Relaxed point defects in AlSiCN (P3m1)

Each is one defect in a periodic cell, named by the atoms that it adds and removes. Nearby atoms may have rearranged, and its site needn't be the most stable one. Unless it was free, the lattice is the bulk crystal's, which may come from another functional.

One interstitial H atom (Al18C18HN18Si18, net moment 1 μB), relaxed in r2SCAN with the lattice free:
73
Lattice="-4.6373 -8.032 0 -4.6373 8.032 0 0 -21.4188 -10.0669" pbc="T T T"
N -4.641 -27.668 -9.432
N -6.185 -24.992 -9.419
N -3.094 -24.992 -9.419
N -7.731 -22.316 -9.432
N -4.639 -22.315 -9.419
N -1.548 -22.315 -9.419
N -6.184 -19.636 -9.432
N -3.094 -19.637 -9.419
N -4.64 -16.96 -9.419
Si -4.632 -22.319 -7.611
Si -6.179 -19.634 -7.63
Si -3.094 -19.638 -7.61
Si -7.731 -16.951 -7.611
Si -4.64 -16.96 -7.61
Si -1.548 -16.96 -7.61
Si -6.193 -14.287 -7.611
Si -3.094 -14.29 -7.63
Si -4.646 -11.601 -7.63
C -4.642 -13.392 -7.07
C -1.545 -13.392 -7.07
C -3.094 -10.71 -7.07
C -4.64 -18.745 -7.047
C -6.185 -16.068 -7.045
C -3.094 -16.067 -7.047
C -7.731 -13.39 -7.045
C -6.185 -10.713 -7.047
C -4.64 -8.036 -7.045
H -3.094 -12.498 -5.891
Al -4.636 -18.742 -5.036
Al -3.094 -16.072 -5.036
Al -4.607 -13.372 -5.035
Al -1.58 -13.372 -5.035
Al -3.094 -10.75 -5.035
Al -6.189 -10.71 -5.036
Al -4.64 -8.036 -5.035
Al -1.547 -8.036 -5.035
Al -3.094 -5.357 -5.035
N -4.637 -16.961 -4.386
N -6.175 -14.277 -4.394
N -3.094 -14.313 -4.358
N -7.731 -11.603 -4.386
N -4.666 -11.59 -4.358
N -1.521 -11.59 -4.358
N -6.187 -8.929 -4.386
N -3.094 -8.939 -4.394
N -4.65 -6.245 -4.394
Si -4.645 -11.602 -2.564
Si -6.187 -8.929 -2.575
Si -3.094 -8.932 -2.583
Si -7.731 -6.257 -2.564
Si -4.643 -6.249 -2.583
Si -1.545 -6.249 -2.583
Si -6.18 -3.57 -2.564
Si -3.094 -3.571 -2.575
Si -4.638 -0.897 -2.575
C -4.639 -8.035 -2.02
C -6.186 -5.358 -2.008
C -3.094 -5.358 -2.02
C -7.731 -2.681 -2.008
C -4.636 -2.678 -2.002
C -1.552 -2.678 -2.002
C -6.186 -0.003 -2.02
C -3.094 -0.008 -2.002
C -4.639 2.674 -2.008
Al -4.641 -8.036 -0.016
Al -6.188 -5.357 -0.009
Al -3.094 -5.356 -0.016
Al -7.731 -2.683 -0.009
Al -4.639 -2.68 -0.004
Al -1.549 -2.68 -0.004
Al -6.184 -0.004 -0.016
Al -3.094 -0.004 -0.004
Al -4.637 2.675 -0.009
